Relaxed structures: KAlC2O6

One point defect at a time was put into KAlC2O6: Al vacancy; O interstitial. The perfect cell has 40 atoms. Its lattice was held, and the atoms relaxed.

KAlC2O6 (R-3), relaxed in N12 (VASP):
{"group": "R-3", "cell": {"a": 4.695, "c": 17.727}, "sites": [["Al", "3b", 0, 0, 0.5], ["C", "6c", 0, 0, 0.2258], ["K", "3a", 0, 0, 0], ["O", "18f", 0.034, 0.4381, 0.8945]]}

A neutral Al vacancy in KAlC2O6 (R-3), 40-atom cell, spin-polarized, relaxed in r2SCAN (our DFT code):
{"group": "R-3", "cell": {"a": 9.403, "c": 17.837}, "sites": [["Al", "9e", 0, 0.5, 0], ["C", "6c", 0, 0, 0.2736], ["C", "18f", 0.0051, 0.5041, 0.269], ["K", "3b", 0, 0, 0.5], ["K", "9d", 0, 0.5, 0.5], ["O", "18f", 0.0138, 0.7154, 0.6048], ["O", "18f", 0.0152, 0.2089, 0.6057], ["O", "18f", 0.0316, 0.1495, 0.2719], ["O", "18f", 0.0555, 0.8591, 0.0764]]}

A neutral Al vacancy in KAlC2O6 (R-3), 40-atom cell, spin-polarized, relaxed in PBEsol (our DFT code):
{"group": "R-3", "cell": {"a": 9.411, "c": 17.84}, "sites": [["Al", "9e", 0, 0.5, 0], ["C", "6c", 0, 0, 0.2738], ["C", "18f", 0.0054, 0.5046, 0.2682], ["K", "3b", 0, 0, 0.5], ["K", "9d", 0, 0.5, 0.5], ["O", "18f", 0.0129, 0.7145, 0.6044], ["O", "18f", 0.0155, 0.2074, 0.6059], ["O", "18f", 0.0297, 0.1492, 0.2721], ["O", "18f", 0.0565, 0.8592, 0.0785]]}

A neutral Al vacancy in KAlC2O6 (R-3), 40-atom cell, spin-polarized, relaxed in N12 (VASP):
{"group": "R-3", "cell": {"a": 9.39, "c": 17.727}, "sites": [["Al", "9e", 0, 0.5, 0], ["C", "6c", 0, 0, 0.2769], ["C", "18f", 0.0044, 0.5086, 0.2636], ["K", "3b", 0, 0, 0.5], ["K", "9d", 0, 0.5, 0.5], ["O", "18f", 0.0043, 0.725, 0.599], ["O", "18f", 0.0182, 0.2273, 0.6062], ["O", "18f", 0.0306, 0.148, 0.2757], ["O", "18f", 0.0796, 0.8866, 0.0874]]}

A neutral O interstitial in KAlC2O6 (R-3), 40-atom cell, relaxed in r2SCAN (our DFT code):
41
Lattice="-4.7017 2.7145 -5.9456 4.7017 2.7145 -5.9456 0 -5.429 -5.9456" pbc="T T T"
Al 2.394 -1.384 -14.707
O -1.261 -0.321 -13.959
C -0.025 -0.036 -13.857
O 0.346 1.189 -13.756
O 0.844 -0.981 -13.733
K -0.14 -2.714 -11.859
K -2.325 1.356 -11.838
O -1.562 3.708 -10.582
O -0.169 3.744 -10.371
O 3.479 -1.107 -9.978
O -3.299 -0.444 -9.998
C 0.328 2.583 -9.997
O -2.747 -2.599 -9.911
O 1.688 -2.444 -9.927
C -2.4 -1.365 -9.902
C 2.207 -1.283 -9.92
O -1.157 -1.042 -9.923
O 1.426 -0.264 -9.933
O -0.37 1.547 -9.947
O 1.556 2.687 -9.782
Al 4.608 -0.009 -8.89
Al -0.032 0.037 -8.805
C -2.42 1.408 -7.878
O -2.022 2.625 -7.912
O 0.852 -3.597 -7.796
C -0.021 -2.666 -7.776
O 3.158 0.38 -7.764
O -1.545 0.467 -7.783
O -3.666 1.115 -7.818
O -1.265 -2.972 -7.7
O 0.336 -1.44 -7.701
O 1.066 1.104 -7.657
C 2.328 1.352 -7.701
O 2.749 2.563 -7.6
K 0.023 -5.174 -5.962
K -2.367 -1.368 -5.987
O -0.56 -1.239 -4.023
C -0.117 -0.038 -3.971
O 1.128 0.174 -4.023
O -0.896 0.978 -3.952
Al 2.202 1.398 -3.077

A neutral O interstitial in KAlC2O6 (R-3), 40-atom cell, relaxed in PBEsol (our DFT code):
41
Lattice="-4.7054 2.7167 -5.9467 4.7054 2.7167 -5.9467 0 -5.4333 -5.9467" pbc="T T T"
Al 2.394 -1.381 -14.72
O -1.27 -0.307 -13.948
C -0.025 -0.035 -13.858
O 0.362 1.189 -13.758
O 0.836 -0.994 -13.743
K -0.127 -2.712 -11.86
K -2.334 1.377 -11.832
O -1.568 3.707 -10.578
O -0.176 3.745 -10.378
O 3.491 -1.12 -9.977
O -3.291 -0.43 -9.998
O -0.378 1.543 -9.956
C 0.326 2.58 -10.005
O -2.766 -2.598 -9.916
O 1.683 -2.448 -9.919
C -2.401 -1.365 -9.904
C 2.213 -1.287 -9.917
O -1.149 -1.058 -9.924
O 1.437 -0.258 -9.936
O 1.561 2.686 -9.796
Al 4.615 -0.009 -8.891
Al -0.031 0.035 -8.809
C -2.421 1.407 -7.876
O -2.011 2.626 -7.902
O 0.842 -3.613 -7.79
C -0.022 -2.667 -7.778
O 3.153 0.372 -7.767
O -1.553 0.455 -7.788
O -3.675 1.126 -7.817
O -1.275 -2.958 -7.708
O 0.351 -1.441 -7.7
O 1.061 1.119 -7.665
C 2.33 1.356 -7.711
O 2.763 2.568 -7.615
K 0.012 -5.185 -5.965
K -2.363 -1.371 -5.989
O -0.573 -1.239 -4.023
C -0.118 -0.038 -3.968
O 1.135 0.16 -4.008
O -0.891 0.989 -3.963
Al 2.206 1.397 -3.065

A neutral O interstitial in KAlC2O6 (R-3), 40-atom cell, relaxed in N12 (VASP):
41
Lattice="-4.6949 2.7106 -5.9088 4.6949 2.7106 -5.9088 0 -5.4212 -5.9088" pbc="T T T"
Al 2.391 -1.375 -14.62
O -1.243 -0.346 -13.884
C -0.024 -0.037 -13.779
O 0.857 -0.959 -13.66
O 0.321 1.184 -13.681
K -0.117 -2.713 -11.784
K -2.336 1.38 -11.753
O -1.582 3.671 -10.496
O -0.193 3.72 -10.324
O 1.717 -2.447 -9.855
C 2.206 -1.283 -9.853
O 3.464 -1.083 -9.911
O -1.17 -1.016 -9.857
O -3.307 -0.465 -9.934
O 1.409 -0.289 -9.867
O -0.346 1.543 -9.878
C 0.329 2.582 -9.941
O -2.718 -2.591 -9.842
C -2.398 -1.36 -9.84
O 1.545 2.712 -9.732
Al -0.034 0.038 -8.753
Al 4.602 -0.01 -8.839
O -3.645 1.085 -7.784
C -2.415 1.403 -7.826
O -2.047 2.619 -7.847
O 0.862 -3.568 -7.736
O -1.25 -2.985 -7.657
C -0.021 -2.659 -7.727
O 0.312 -1.437 -7.665
O 3.166 0.403 -7.728
O -1.526 0.488 -7.738
C 2.327 1.355 -7.666
O 1.078 1.09 -7.628
O 2.727 2.563 -7.567
K -2.356 -1.376 -5.956
K 0.014 -5.177 -5.93
O -0.536 -1.236 -3.998
O 1.112 0.196 -3.965
C -0.119 -0.036 -3.936
O -0.908 0.959 -3.921
Al 2.197 1.393 -3.037
